Relaxed structures: Im-3m Na(110) on P4/mmm FeNi(001)

3 cells of Na(110) on 6 of FeNi(001), with [1-1-1] along [110]; the film is strained by +3.4% and −2.5% in the plane and −0.4% along its normal. The learned potential PET-MAD placed the film on the substrate, for up to three pairs of terminations. DFT then relaxed up to 6 Å on each side of the interface, with the rest of the substrate held and the rest of the film rigid, and the same atoms of each slab alone.

The interface (Fe24Na12Ni24), relaxed in r2SCAN+rVV10:
60
Lattice="2.4979 2.4979 0 -7.4938 7.4938 0 0 0 38.4" pbc="T T F"
Fe -1.249 1.249 7.404
Fe 1.249 1.249 7.404
Fe -3.747 3.747 7.404
Fe -1.249 3.747 7.404
Fe -6.245 6.245 7.404
Fe -3.747 6.245 7.404
Ni 0 0 9.172
Ni -2.498 2.498 9.172
Ni 0 2.498 9.172
Ni -4.996 4.996 9.172
Ni -2.498 4.996 9.172
Ni -4.996 7.494 9.172
Fe -1.249 1.249 10.94
Fe 1.249 1.249 10.94
Fe -3.747 3.747 10.94
Fe -1.249 3.747 10.94
Fe -6.245 6.245 10.94
Fe -3.747 6.245 10.94
Ni 0 0 12.708
Ni -2.498 2.498 12.708
Ni 0 2.498 12.708
Ni -4.996 4.996 12.708
Ni -2.498 4.996 12.708
Ni -4.996 7.494 12.708
Fe -1.249 1.249 14.476
Fe 1.249 1.249 14.476
Fe -3.747 3.747 14.476
Fe -1.249 3.747 14.476
Fe -6.245 6.245 14.476
Fe -3.747 6.245 14.476
Ni 0 0 16.245
Ni -2.497 2.498 16.245
Ni 0 2.498 16.246
Ni -2.498 4.995 16.245
Ni -4.997 7.493 16.245
Ni -2.5 7.493 16.245
Fe -1.248 1.248 18.019
Fe 1.249 1.249 18.019
Fe -1.247 3.749 18.018
Fe -3.752 6.24 18.017
Fe -1.25 6.244 18.018
Fe -3.749 8.742 18.019
Ni 0.001 0.001 19.727
Ni -2.491 2.505 19.722
Ni 0.001 2.498 19.725
Ni -2.5 4.996 19.725
Ni -4.997 7.491 19.727
Ni -2.512 7.48 19.721
Na -1.148 3.833 22.113
Na -3.922 6.074 22.131
Na -6.221 8.753 22.131
Na -0.949 1.605 25.107
Na -3.92 8.557 25.107
Na -2.271 5.245 25.214
Na 1.369 1.381 28.035
Na -0.296 4.712 28.035
Na -4.459 5.544 28.035
Na -0.712 1.801 30.977
Na -2.377 5.132 30.977
Na -4.043 8.462 30.977

The strained slab of Im-3m Na(110) alone (Na12), relaxed in r2SCAN+rVV10:
12
Lattice="2.4979 2.4979 0 -7.4938 7.4938 0 0 0 22.4" pbc="T T F"
Na 1.376 1.394 6.821
Na -0.299 4.704 6.83
Na -4.448 5.557 6.824
Na -0.71 1.801 9.705
Na -2.393 5.118 9.708
Na -4.055 8.453 9.704
Na 1.37 1.38 12.637
Na -0.296 4.71 12.637
Na -4.459 5.543 12.637
Na -0.712 1.8 15.579
Na -2.377 5.131 15.579
Na -4.042 8.461 15.579

The interface (Fe24Na12Ni24), relaxed in r2SCAN+rVV10:
60
Lattice="2.4979 2.4979 0 -7.4938 7.4938 0 0 0 38.4" pbc="T T F"
Ni 0 0 7.206
Ni -2.498 2.498 7.206
Ni 0 2.498 7.206
Ni -4.996 4.996 7.206
Ni -2.498 4.996 7.206
Ni -4.996 7.494 7.206
Fe -1.249 1.249 8.974
Fe 1.249 1.249 8.974
Fe -3.747 3.747 8.974
Fe -1.249 3.747 8.974
Fe -6.245 6.245 8.974
Fe -3.747 6.245 8.974
Ni 0 0 10.742
Ni -2.498 2.498 10.742
Ni 0 2.498 10.742
Ni -4.996 4.996 10.742
Ni -2.498 4.996 10.742
Ni -4.996 7.494 10.742
Fe -1.249 1.249 12.509
Fe 1.249 1.249 12.509
Fe -3.747 3.747 12.509
Fe -1.249 3.747 12.509
Fe -6.245 6.245 12.509
Fe -3.747 6.245 12.509
Ni 0 0 14.277
Ni -2.498 2.498 14.277
Ni 0 2.498 14.277
Ni -4.996 4.996 14.277
Ni -2.498 4.996 14.277
Ni -4.996 7.494 14.277
Fe -1.246 1.249 16.056
Fe -3.747 3.748 16.055
Fe -1.246 3.748 16.052
Fe -6.246 6.245 16.058
Fe -3.75 6.246 16.054
Fe -6.243 8.743 16.055
Ni 0.002 0.002 17.84
Ni -2.494 2.502 17.829
Ni 0.005 2.5 17.836
Ni -2.498 4.997 17.833
Ni -4.997 7.494 17.839
Ni -2.5 7.491 17.834
Fe -1.238 3.761 19.548
Fe -1.246 1.26 19.604
Fe 1.25 1.255 19.582
Fe -3.744 3.746 19.606
Fe -3.754 6.232 19.567
Fe -3.746 8.74 19.599
Na 0.062 0.106 22.222
Na -2.858 7.149 22.237
Na -1.985 3.097 22.263
Na 0.409 3.018 25.296
Na -5.242 7.304 25.293
Na -3.675 3.907 25.406
Na 0.082 0.186 28.199
Na -1.584 3.516 28.199
Na -3.249 6.847 28.199
Na 0.498 3.104 31.141
Na -3.665 3.937 31.141
Na -5.33 7.267 31.141
